Relaxed structures from a DFT study of P at the coincidence interface of Ir(111) with Ta-terminated WC-type TaN(0001)

They can include metastable forms and reference structures, such as a clean host or a free molecule. Learned potentials proposed many of the starting structures, and made any amorphous part.

A periodic cell (Ir95N39PTa52), relaxed in r2SCAN with the first 42 atoms held:
187
Lattice="10.8748 0 0 -5.4374 9.4178 0 -5.4374 3.1393 24.319" pbc="T T T"
N 0.795 2.905 20.418
N 3.692 3.577 20.423
N -1.303 5.081 20.423
N 1.629 5.771 20.401
N -6.347 6.482 20.418
N -0.437 7.926 20.418
N 2.497 8.655 20.423
N -4.267 4.31 20.462
N -3.405 7.219 20.454
N -5.475 9.406 20.454
N -2.546 10.105 20.454
N 0.405 10.814 20.462
N -7.564 11.607 20.462
Ta 5.283 3.018 21.908
Ta -2.583 3.983 21.908
Ta 0.355 4.648 21.879
Ta 3.238 5.229 21.879
Ta -4.751 5.972 21.906
Ta -1.693 6.804 21.905
Ta 1.294 7.435 21.879
Ta -6.691 8.131 21.905
Ta -3.809 8.91 21.89
Ta -0.793 9.563 21.906
Ta -8.689 10.312 21.908
Ta -5.882 11.196 21.906
Ta -3.043 11.796 21.905
Ir 1.629 5.771 24.042
Ir 0.355 3.316 24.122
Ir 3.125 3.526 24.098
Ir -1.063 5.597 24.098
Ir -6.483 5.896 24.122
Ir -5.123 8.137 24.125
Ir 0.139 8.101 24.122
Ir -8.05 8.189 24.098
Ir -2.482 8.158 24.125
Ir -3.821 10.435 24.125
Ir -3.694 5.772 24.177
Ir -6.584 10.38 24.177
Ir -1.148 10.579 24.177
Ir -2.432 3.304 24.312
Ir -5.079 3.487 24.312
Ir -9.352 10.521 24.312
Ir 3.026 1.802 2.132
Ir 5.732 1.822 2.093
Ir 0.283 1.895 2.136
Ir 8.43 1.874 2.094
Ir -1.118 4.211 2.104
Ir 1.65 4.198 2.087
Ir 4.343 4.167 2.099
Ir 7.037 4.187 2.094
Ir -2.501 6.539 2.128
Ir 0.258 6.535 2.089
Ir 5.651 6.541 2.135
Ir 2.977 6.573 2.089
Ir -1.051 8.869 2.134
Ir 1.657 8.924 2.1
Ir 4.362 8.961 2.131
Ir -3.812 8.907 2.199
Ir 4.359 1.042 4.322
Ir -1.09 1.077 4.332
Ir 7.073 1.052 4.316
Ir -2.454 3.423 4.318
Ir 0.262 3.438 4.304
Ir 2.981 3.41 4.322
Ir 5.707 3.41 4.29
Ir -3.832 5.759 4.327
Ir -1.085 5.767 4.328
Ir 1.628 5.763 4.311
Ir 4.323 5.756 4.322
Ir -2.442 8.091 4.325
Ir 0.284 8.106 4.323
Ir 2.985 8.115 4.323
Ir 1.626 1.066 4.354
Ir -5.183 8.116 4.358
Ir -1.097 2.622 6.529
Ir 7.053 2.63 6.504
Ir 4.33 2.65 6.524
Ir -2.427 4.989 6.535
Ir 5.711 4.984 6.522
Ir -3.797 7.335 6.54
Ir -1.08 7.339 6.546
Ir -2.458 9.682 6.534
Ir 0.263 9.691 6.533
Ir 2.973 9.665 6.531
Ir 1.609 2.635 6.571
Ir 0.275 4.971 6.559
Ir 2.974 4.99 6.575
Ir 1.615 7.321 6.57
Ir 4.337 7.315 6.556
Ir -5.186 9.68 6.556
P 3.008 1.803 8.399
Ir 8.388 1.789 8.708
Ir 5.665 1.893 8.701
Ir 7.108 4.214 8.702
Ir -2.428 6.579 8.748
Ir 0.202 1.793 8.778
Ir 1.679 4.149 8.823
Ir -1.057 4.156 8.757
Ir 4.378 4.286 8.763
Ir 0.257 6.523 8.799
Ir 2.971 6.566 8.8
Ir 5.751 6.566 8.77
Ir -3.828 8.921 8.77
Ir -1.125 8.945 8.776
Ir 1.567 8.896 8.761
Ir 4.336 8.874 8.755
Ir -2.441 3.311 10.881
Ir 5.746 3.49 10.87
Ir 1.475 10.483 10.901
Ir -3.699 5.738 11.009
Ir -6.647 10.384 11.022
Ir -1.232 10.638 10.994
Ir 0.347 3.338 11.051
Ir -1.049 5.609 11.093
Ir 4.359 5.887 11.069
Ir -5.138 8.095 11.061
Ir 0.152 8.08 11.073
Ir 2.818 8.15 11.084
Ir -2.467 8.201 11.054
Ir -3.904 10.423 11.141
Ir 3.098 3.586 11.172
Ir 1.613 5.776 11.189
Ta -0.768 9.594 13.249
Ta -0.437 1.773 13.29
Ta 2.417 2.365 13.31
Ta 5.293 3.031 13.291
Ta -2.576 3.985 13.286
Ta 0.349 4.649 13.326
Ta 3.243 5.234 13.333
Ta -4.738 5.984 13.292
Ta -1.692 6.814 13.286
Ta 1.299 7.452 13.328
Ta 4.182 8.139 13.293
Ta -3.824 8.909 13.299
Ta 2.182 10.331 13.291
N -2.116 2.194 14.739
N -4.26 4.324 14.739
N -3.4 7.224 14.74
N -5.473 9.411 14.74
N -2.541 10.105 14.737
N 0.408 10.82 14.739
N 0.799 2.906 14.783
N 3.702 3.583 14.781
N -1.299 5.088 14.773
N 1.629 5.777 14.8
N 4.532 6.489 14.783
N -0.437 7.941 14.769
N 2.499 8.666 14.777
Ta 2.471 2.386 16.169
Ta 5.396 3.108 16.162
Ta -2.56 3.852 16.16
Ta 0.373 4.574 16.178
Ta 3.301 5.287 16.181
Ta -4.654 6.013 16.165
Ta -1.721 6.745 16.163
Ta 1.219 7.469 16.177
Ta -6.73 8.196 16.168
Ta -3.805 8.914 16.159
Ta -0.868 9.631 16.155
Ta 2.061 10.37 16.162
Ta -5.895 11.101 16.164
N 0.795 2.875 17.6
N 3.726 3.586 17.601
N -4.233 4.321 17.6
N -1.312 5.055 17.599
N 1.63 5.775 17.601
N -6.316 6.5 17.6
N -3.396 7.222 17.597
N -0.463 7.949 17.596
N 2.478 8.683 17.6
N -5.477 9.404 17.598
N -2.546 10.113 17.596
N 0.384 10.84 17.598
N -7.571 11.58 17.599
Ta 5.392 3.104 19.038
Ta -2.563 3.849 19.037
Ta 0.37 4.572 19.022
Ta 3.299 5.282 19.023
Ta -4.656 6.01 19.034
Ta -1.724 6.741 19.03
Ta 1.219 7.465 19.022
Ta -6.73 8.193 19.031
Ta -3.808 8.912 19.034
Ta -0.87 9.628 19.031
Ta -8.816 10.366 19.038
Ta -5.897 11.098 19.034
Ta -2.969 11.802 19.031

A periodic cell (Ir95N39PTa52), relaxed in r2SCAN with the first 42 atoms held:
187
Lattice="10.8748 0 0 -5.4374 9.4178 0 -5.4374 3.1393 24.319" pbc="T T T"
N 0.795 2.905 20.418
N 3.692 3.577 20.423
N -1.303 5.081 20.423
N 1.629 5.771 20.401
N -6.347 6.482 20.418
N -0.437 7.926 20.418
N 2.497 8.655 20.423
N -4.267 4.31 20.462
N -3.405 7.219 20.454
N -5.475 9.406 20.454
N -2.546 10.105 20.454
N 0.405 10.814 20.462
N -7.564 11.607 20.462
Ta 5.283 3.018 21.908
Ta -2.583 3.983 21.908
Ta 0.355 4.648 21.879
Ta 3.238 5.229 21.879
Ta -4.751 5.972 21.906
Ta -1.693 6.804 21.905
Ta 1.294 7.435 21.879
Ta -6.691 8.131 21.905
Ta -3.809 8.91 21.89
Ta -0.793 9.563 21.906
Ta -8.689 10.312 21.908
Ta -5.882 11.196 21.906
Ta -3.043 11.796 21.905
Ir 1.629 5.771 24.042
Ir 0.355 3.316 24.122
Ir 3.125 3.526 24.098
Ir -1.063 5.597 24.098
Ir -6.483 5.896 24.122
Ir -5.123 8.137 24.125
Ir 0.139 8.101 24.122
Ir -8.05 8.189 24.098
Ir -2.482 8.158 24.125
Ir -3.821 10.435 24.125
Ir -3.694 5.772 24.177
Ir -6.584 10.38 24.177
Ir -1.148 10.579 24.177
Ir -2.432 3.304 24.312
Ir -5.079 3.487 24.312
Ir -9.352 10.521 24.312
Ir 3.016 1.794 2.134
Ir 5.722 1.811 2.099
Ir 0.273 1.89 2.137
Ir 8.419 1.867 2.099
Ir -1.131 4.205 2.104
Ir 1.639 4.19 2.09
Ir 4.338 4.154 2.102
Ir 7.026 4.177 2.098
Ir -2.512 6.524 2.136
Ir 0.248 6.524 2.093
Ir 5.644 6.529 2.136
Ir 2.97 6.563 2.092
Ir -1.063 8.856 2.138
Ir 1.648 8.913 2.103
Ir 4.355 8.952 2.131
Ir -3.816 8.896 2.202
Ir 4.346 1.026 4.331
Ir 7.062 1.036 4.314
Ir -1.107 1.058 4.332
Ir -2.47 3.408 4.32
Ir 0.248 3.419 4.322
Ir 2.964 3.394 4.329
Ir 5.675 3.383 4.315
Ir -3.848 5.738 4.335
Ir 4.311 5.74 4.323
Ir -1.099 5.763 4.337
Ir 1.616 5.751 4.313
Ir 0.276 8.094 4.322
Ir 2.974 8.101 4.33
Ir 1.61 1.052 4.354
Ir -5.196 8.098 4.359
Ir -2.456 8.1 4.36
Ir -1.118 2.593 6.537
Ir 1.588 2.622 6.55
Ir 4.303 2.616 6.532
Ir 7.044 2.603 6.514
Ir -2.435 4.966 6.528
Ir 5.692 4.956 6.543
Ir -3.817 7.304 6.544
Ir 2.955 9.637 6.542
Ir -5.201 9.657 6.548
Ir -2.473 9.666 6.539
Ir 0.249 9.675 6.539
Ir 0.259 4.957 6.559
Ir 2.965 4.965 6.565
Ir -1.086 7.322 6.558
Ir 1.605 7.3 6.582
Ir 4.323 7.288 6.561
Ir 2.913 1.783 8.698
Ir 8.375 1.754 8.72
Ir 5.635 1.875 8.713
Ir 7.124 4.186 8.693
Ir -2.437 6.546 8.748
Ir 0.214 1.776 8.755
Ir -1.079 4.127 8.759
Ir 1.64 4.143 8.801
Ir 4.329 4.198 8.783
Ir 0.239 6.502 8.795
Ir 2.971 6.54 8.808
Ir 5.731 6.513 8.77
Ir 4.326 8.844 8.758
Ir -3.83 8.868 8.755
Ir -1.132 8.911 8.774
Ir 1.552 8.883 8.778
Ir -2.431 3.245 10.915
Ir 5.842 3.477 10.877
P 2.912 3.728 11.036
Ir -3.692 5.725 11
Ir -2.48 8.208 11.036
Ir -6.681 10.332 11.018
Ir 1.247 10.399 10.995
Ir 4.054 1.582 11.081
Ir 0.414 3.295 11.114
Ir -1.061 5.531 11.107
Ir 4.331 5.744 11.058
Ir -5.181 8.029 11.075
Ir 0.094 7.964 11.116
Ir 2.785 8.131 11.106
Ir -3.986 10.347 11.065
Ir 1.57 5.781 11.177
Ta 2.435 2.467 13.238
Ta -0.739 9.602 13.219
Ta -0.425 1.79 13.278
Ta 5.383 3.055 13.302
Ta -2.562 4.007 13.293
Ta 0.349 4.668 13.338
Ta 3.265 5.242 13.345
Ta -4.716 6.013 13.288
Ta -1.666 6.847 13.274
Ta 1.324 7.464 13.339
Ta -6.67 8.178 13.289
Ta -3.762 8.945 13.287
Ta 2.206 10.357 13.292
N -2.1 2.212 14.743
N -3.388 7.247 14.733
N -5.454 9.435 14.728
N -2.529 10.135 14.706
N 0.428 10.835 14.729
N 0.802 2.921 14.771
N 3.719 3.599 14.772
N -4.236 4.346 14.751
N -1.29 5.102 14.777
N 1.639 5.794 14.805
N 4.54 6.502 14.773
N -0.422 7.96 14.762
N 2.512 8.694 14.78
Ta 2.482 2.401 16.144
Ta -3.794 8.931 16.147
Ta -0.861 9.648 16.137
Ta 5.407 3.121 16.162
Ta -2.548 3.868 16.164
Ta 0.382 4.588 16.18
Ta 3.31 5.299 16.182
Ta -4.644 6.029 16.162
Ta -1.711 6.762 16.158
Ta 1.228 7.484 16.178
Ta -6.719 8.211 16.164
Ta 2.073 10.384 16.162
Ta -5.883 11.116 16.158
N 0.805 2.883 17.592
N 3.731 3.593 17.595
N -4.227 4.331 17.599
N -1.304 5.066 17.599
N 1.638 5.784 17.601
N -6.309 6.51 17.597
N -3.388 7.233 17.593
N -0.457 7.962 17.591
N 2.486 8.692 17.599
N -5.467 9.414 17.593
N -2.539 10.126 17.584
N 0.388 10.849 17.594
N -7.562 11.59 17.599
Ta 5.395 3.109 19.036
Ta -2.559 3.854 19.038
Ta 0.374 4.576 19.021
Ta 3.302 5.287 19.022
Ta -4.653 6.015 19.033
Ta -1.721 6.747 19.028
Ta 1.222 7.47 19.022
Ta -6.726 8.198 19.029
Ta -3.804 8.917 19.029
Ta -0.867 9.634 19.026
Ta -8.812 10.371 19.037
Ta -5.892 11.103 19.031
Ta -2.966 11.806 19.025

A periodic cell (Ir95N39PTa52), relaxed in r2SCAN with the first 42 atoms held:
187
Lattice="10.8748 0 0 -5.4374 9.4178 0 -5.4374 3.1393 24.319" pbc="T T T"
N 0.795 2.905 20.418
N 3.692 3.577 20.423
N -1.303 5.081 20.423
N 1.629 5.771 20.401
N -6.347 6.482 20.418
N -0.437 7.926 20.418
N 2.497 8.655 20.423
N -4.267 4.31 20.462
N -3.405 7.219 20.454
N -5.475 9.406 20.454
N -2.546 10.105 20.454
N 0.405 10.814 20.462
N -7.564 11.607 20.462
Ta 5.283 3.018 21.908
Ta -2.583 3.983 21.908
Ta 0.355 4.648 21.879
Ta 3.238 5.229 21.879
Ta -4.751 5.972 21.906
Ta -1.693 6.804 21.905
Ta 1.294 7.435 21.879
Ta -6.691 8.131 21.905
Ta -3.809 8.91 21.89
Ta -0.793 9.563 21.906
Ta -8.689 10.312 21.908
Ta -5.882 11.196 21.906
Ta -3.043 11.796 21.905
Ir 1.629 5.771 24.042
Ir 0.355 3.316 24.122
Ir 3.125 3.526 24.098
Ir -1.063 5.597 24.098
Ir -6.483 5.896 24.122
Ir -5.123 8.137 24.125
Ir 0.139 8.101 24.122
Ir -8.05 8.189 24.098
Ir -2.482 8.158 24.125
Ir -3.821 10.435 24.125
Ir -3.694 5.772 24.177
Ir -6.584 10.38 24.177
Ir -1.148 10.579 24.177
Ir -2.432 3.304 24.312
Ir -5.079 3.487 24.312
Ir -9.352 10.521 24.312
Ir 3.037 1.809 2.128
Ir 5.741 1.83 2.098
Ir 0.295 1.902 2.133
Ir 8.44 1.884 2.09
Ir -1.115 4.221 2.109
Ir 1.669 4.197 2.096
Ir 4.358 4.171 2.099
Ir 7.043 4.195 2.095
Ir -2.498 6.549 2.131
Ir 0.265 6.549 2.096
Ir 5.661 6.546 2.137
Ir 2.987 6.578 2.087
Ir -1.045 8.876 2.135
Ir 1.666 8.933 2.094
Ir 4.371 8.967 2.128
Ir -3.801 8.915 2.201
Ir -1.072 1.088 4.324
Ir 4.382 1.056 4.332
Ir 7.091 1.064 4.306
Ir -2.434 3.439 4.306
Ir 0.291 3.445 4.316
Ir 3.001 3.421 4.33
Ir 5.71 3.408 4.315
Ir -3.817 5.77 4.329
Ir -1.072 5.784 4.323
Ir 1.645 5.771 4.303
Ir 4.339 5.763 4.32
Ir 0.302 8.111 4.312
Ir 3.003 8.124 4.318
Ir 1.648 1.082 4.357
Ir -5.17 8.128 4.355
Ir -2.428 8.126 4.358
Ir -1.072 2.641 6.513
Ir 7.097 2.638 6.505
Ir 1.636 2.656 6.548
Ir -2.408 5.002 6.521
Ir 5.736 4.982 6.529
Ir -3.781 7.347 6.549
Ir 1.641 7.33 6.541
Ir -1.052 7.358 6.548
Ir -5.158 9.697 6.545
Ir -2.415 9.716 6.544
Ir 0.302 9.698 6.521
Ir 2.992 9.681 6.52
Ir 4.397 2.632 6.563
Ir 0.297 4.998 6.558
Ir 3.004 4.99 6.563
Ir 4.358 7.323 6.552
Ir 8.451 1.825 8.663
Ir 2.943 1.87 8.742
Ir -3.729 4.25 8.693
Ir -1.05 4.181 8.739
Ir 4.37 4.268 8.749
Ir -3.795 8.928 8.746
Ir 1.628 8.868 8.709
Ir 4.363 8.89 8.747
Ir 0.245 1.822 8.762
Ir 1.645 4.217 8.793
Ir -2.411 6.601 8.75
Ir 0.269 6.57 8.787
Ir 2.992 6.583 8.795
Ir 5.759 6.57 8.772
Ir -1.082 8.976 8.759
P 5.316 2.038 9.089
Ir 1.48 10.548 10.717
Ir -2.435 3.337 10.855
Ir 5.768 3.573 10.935
Ir 0.328 3.381 11.049
Ir -3.689 5.781 11.018
Ir -5.135 8.13 11.048
Ir -6.636 10.416 10.992
Ir 3.069 3.575 11.117
Ir -1.046 5.663 11.069
Ir 4.346 5.927 11.094
Ir 0.18 8.143 11.053
Ir -2.453 8.2 11.072
Ir 2.819 8.202 11.101
Ir -3.875 10.479 11.063
Ir -1.208 10.619 11.109
Ir 1.618 5.805 11.183
Ta 2.152 10.314 13.219
Ta -0.468 1.767 13.283
Ta 2.377 2.368 13.298
Ta 5.259 3.011 13.306
Ta -2.612 3.966 13.276
Ta 0.33 4.649 13.322
Ta 3.226 5.225 13.334
Ta -4.759 5.964 13.292
Ta -1.723 6.792 13.294
Ta 1.286 7.447 13.325
Ta 4.175 8.134 13.291
Ta -3.824 8.905 13.29
Ta -0.814 9.549 13.327
N -2.145 2.172 14.719
N -4.282 4.311 14.743
N -3.421 7.215 14.738
N -5.489 9.405 14.736
N -2.563 10.1 14.745
N 0.376 10.806 14.744
N 0.777 2.9 14.777
N 3.677 3.576 14.783
N -1.321 5.073 14.772
N 1.614 5.771 14.799
N 4.516 6.483 14.782
N -0.452 7.918 14.788
N 2.484 8.664 14.759
Ta 2.046 10.361 16.143
Ta 2.453 2.38 16.169
Ta 5.38 3.099 16.166
Ta -2.577 3.841 16.155
Ta 0.356 4.567 16.176
Ta 3.287 5.28 16.181
Ta -4.67 6.005 16.165
Ta -1.737 6.733 16.167
Ta 1.207 7.46 16.177
Ta -6.744 8.191 16.163
Ta -3.822 8.907 16.158
Ta -0.883 9.622 16.173
Ta -5.912 11.093 16.158
N 0.783 2.87 17.598
N 3.715 3.581 17.601
N -4.243 4.315 17.599
N -1.323 5.047 17.597
N 1.62 5.769 17.6
N -6.326 6.496 17.599
N -3.407 7.217 17.598
N -0.471 7.939 17.601
N 2.468 8.68 17.594
N -5.488 9.4 17.596
N -2.559 10.109 17.6
N 0.377 10.834 17.599
N -7.583 11.573 17.592
Ta 5.388 3.101 19.039
Ta -2.568 3.845 19.036
Ta 0.364 4.569 19.022
Ta 3.294 5.28 19.023
Ta -4.662 6.007 19.033
Ta -1.73 6.737 19.031
Ta 1.214 7.461 19.022
Ta -6.735 8.191 19.029
Ta -3.814 8.909 19.034
Ta -0.875 9.625 19.035
Ta -8.82 10.363 19.034
Ta -5.903 11.096 19.031
Ta -2.975 11.8 19.032

A periodic cell (Ir96N39PTa52), relaxed in r2SCAN with the first 42 atoms held:
188
Lattice="10.8748 0 0 -5.4374 9.4178 0 -5.4374 3.1393 24.319" pbc="T T T"
N 0.795 2.905 20.418
N 3.692 3.577 20.423
N -1.303 5.081 20.423
N 1.629 5.771 20.401
N -6.347 6.482 20.418
N -0.437 7.926 20.418
N 2.497 8.655 20.423
N -4.267 4.31 20.462
N -3.405 7.219 20.454
N -5.475 9.406 20.454
N -2.546 10.105 20.454
N 0.405 10.814 20.462
N -7.564 11.607 20.462
Ta 5.283 3.018 21.908
Ta -2.583 3.983 21.908
Ta 0.355 4.648 21.879
Ta 3.238 5.229 21.879
Ta -4.751 5.972 21.906
Ta -1.693 6.804 21.905
Ta 1.294 7.435 21.879
Ta -6.691 8.131 21.905
Ta -3.809 8.91 21.89
Ta -0.793 9.563 21.906
Ta -8.689 10.312 21.908
Ta -5.882 11.196 21.906
Ta -3.043 11.796 21.905
Ir 1.629 5.771 24.042
Ir 0.355 3.316 24.122
Ir 3.125 3.526 24.098
Ir -1.063 5.597 24.098
Ir -6.483 5.896 24.122
Ir -5.123 8.137 24.125
Ir 0.139 8.101 24.122
Ir -8.05 8.189 24.098
Ir -2.482 8.158 24.125
Ir -3.821 10.435 24.125
Ir -3.694 5.772 24.177
Ir -6.584 10.38 24.177
Ir -1.148 10.579 24.177
Ir -2.432 3.304 24.312
Ir -5.079 3.487 24.312
Ir -9.352 10.521 24.312
Ir 3.024 1.81 2.118
Ir 5.731 1.829 2.082
Ir 0.279 1.906 2.121
Ir 8.426 1.884 2.082
Ir -1.129 4.224 2.08
Ir 1.647 4.204 2.072
Ir 4.345 4.173 2.083
Ir 7.03 4.196 2.074
Ir -2.514 6.546 2.115
Ir 0.252 6.542 2.074
Ir 2.975 6.582 2.074
Ir 5.647 6.551 2.119
Ir -1.054 8.871 2.123
Ir 1.655 8.931 2.087
Ir 4.358 8.969 2.118
Ir -3.813 8.914 2.188
Ir -1.096 1.086 4.31
Ir 1.618 1.075 4.327
Ir 4.36 1.052 4.304
Ir 7.072 1.06 4.297
Ir -2.462 3.434 4.292
Ir 2.98 3.426 4.293
Ir 5.692 3.412 4.285
Ir 0.258 3.451 4.289
Ir -3.838 5.77 4.307
Ir -1.1 5.787 4.29
Ir 1.623 5.782 4.273
Ir 4.317 5.774 4.298
Ir -5.193 8.126 4.336
Ir -2.446 8.112 4.325
Ir 0.284 8.116 4.305
Ir 2.982 8.128 4.306
Ir -1.104 2.639 6.501
Ir 7.056 2.641 6.479
Ir 1.605 2.661 6.477
Ir 4.335 2.666 6.475
Ir -2.447 5.011 6.491
Ir 0.237 5.003 6.481
Ir 2.994 5.01 6.507
Ir 5.704 5.005 6.494
Ir -3.812 7.345 6.527
Ir 1.616 7.343 6.543
Ir 4.334 7.334 6.536
Ir -1.084 7.351 6.529
Ir -5.179 9.697 6.528
Ir -2.47 9.681 6.474
Ir 0.257 9.7 6.505
Ir 2.969 9.675 6.506
Ir 3.053 1.811 8.593
Ir 1.617 4.388 8.629
Ir 0.194 1.823 8.712
Ir 8.401 1.806 8.673
Ir 5.674 1.889 8.669
Ir -1.112 4.207 8.697
Ir 7.087 4.234 8.659
Ir 4.359 4.256 8.743
Ir -2.436 6.586 8.738
Ir -3.822 8.908 8.732
Ir -1.123 8.941 8.749
Ir 1.579 8.92 8.736
Ir 4.345 8.902 8.736
Ir 0.231 6.584 8.783
Ir 2.994 6.612 8.796
Ir 5.726 6.567 8.762
P 1.852 2.825 10.132
Ir -2.477 3.34 10.812
Ir 5.836 3.465 10.841
Ir 1.489 10.502 10.872
Ir -3.737 5.742 10.994
Ir -5.126 8.104 11.006
Ir -1.173 10.601 11.012
Ir -1.073 5.639 11.071
Ir 0.116 8.067 11.101
Ir -2.488 8.187 11.07
Ir 2.75 8.162 11.107
Ir -6.695 10.357 11.052
Ir 1.611 5.774 11.237
Ir 4.335 6.056 11.175
Ir -3.973 10.346 11.229
Ir 0.068 3.303 11.287
Ir 3.424 3.712 11.362
Ta 2.429 2.354 13.345
Ta 5.321 3.015 13.316
Ta -2.587 3.96 13.271
Ta -4.713 5.97 13.314
Ta -1.682 6.796 13.299
Ta 4.193 8.117 13.297
Ta -0.809 9.59 13.304
Ta 2.19 10.3 13.289
Ta 0.372 4.678 13.385
Ta 3.249 5.27 13.41
Ta 1.292 7.462 13.35
Ta -3.803 8.844 13.362
Ta -5.874 11.098 13.358
N -2.113 2.164 14.757
N 0.803 2.889 14.806
N 3.712 3.573 14.803
N -4.243 4.304 14.756
N -1.296 5.068 14.781
N 1.635 5.782 14.846
N 4.544 6.484 14.815
N -3.388 7.196 14.777
N -0.437 7.927 14.793
N 2.502 8.659 14.793
N -5.465 9.382 14.78
N -2.534 10.093 14.765
N 0.402 10.805 14.758
Ta 2.474 2.378 16.189
Ta 5.401 3.097 16.178
Ta -2.556 3.837 16.167
Ta 0.377 4.564 16.203
Ta 3.309 5.279 16.215
Ta -4.647 5.998 16.184
Ta -1.717 6.73 16.18
Ta 1.222 7.463 16.198
Ta -6.726 8.184 16.185
Ta -3.801 8.9 16.189
Ta -0.865 9.62 16.178
Ta 2.062 10.359 16.172
Ta -5.891 11.088 16.192
N 0.798 2.868 17.615
N 3.73 3.576 17.616
N -4.227 4.311 17.611
N -1.311 5.045 17.609
N 1.631 5.77 17.619
N -6.31 6.494 17.617
N -3.392 7.211 17.613
N -0.461 7.941 17.61
N 2.481 8.677 17.611
N -5.475 9.394 17.616
N -2.544 10.106 17.613
N 0.387 10.833 17.61
N -7.571 11.573 17.61
Ta 5.395 3.099 19.046
Ta -2.561 3.844 19.043
Ta 0.371 4.568 19.032
Ta 3.301 5.279 19.035
Ta -4.654 6.005 19.043
Ta -1.723 6.737 19.038
Ta 1.22 7.462 19.031
Ta -6.729 8.19 19.04
Ta -3.806 8.907 19.045
Ta -0.868 9.624 19.041
Ta -8.814 10.363 19.044
Ta -5.896 11.095 19.044
Ta -2.967 11.797 19.041
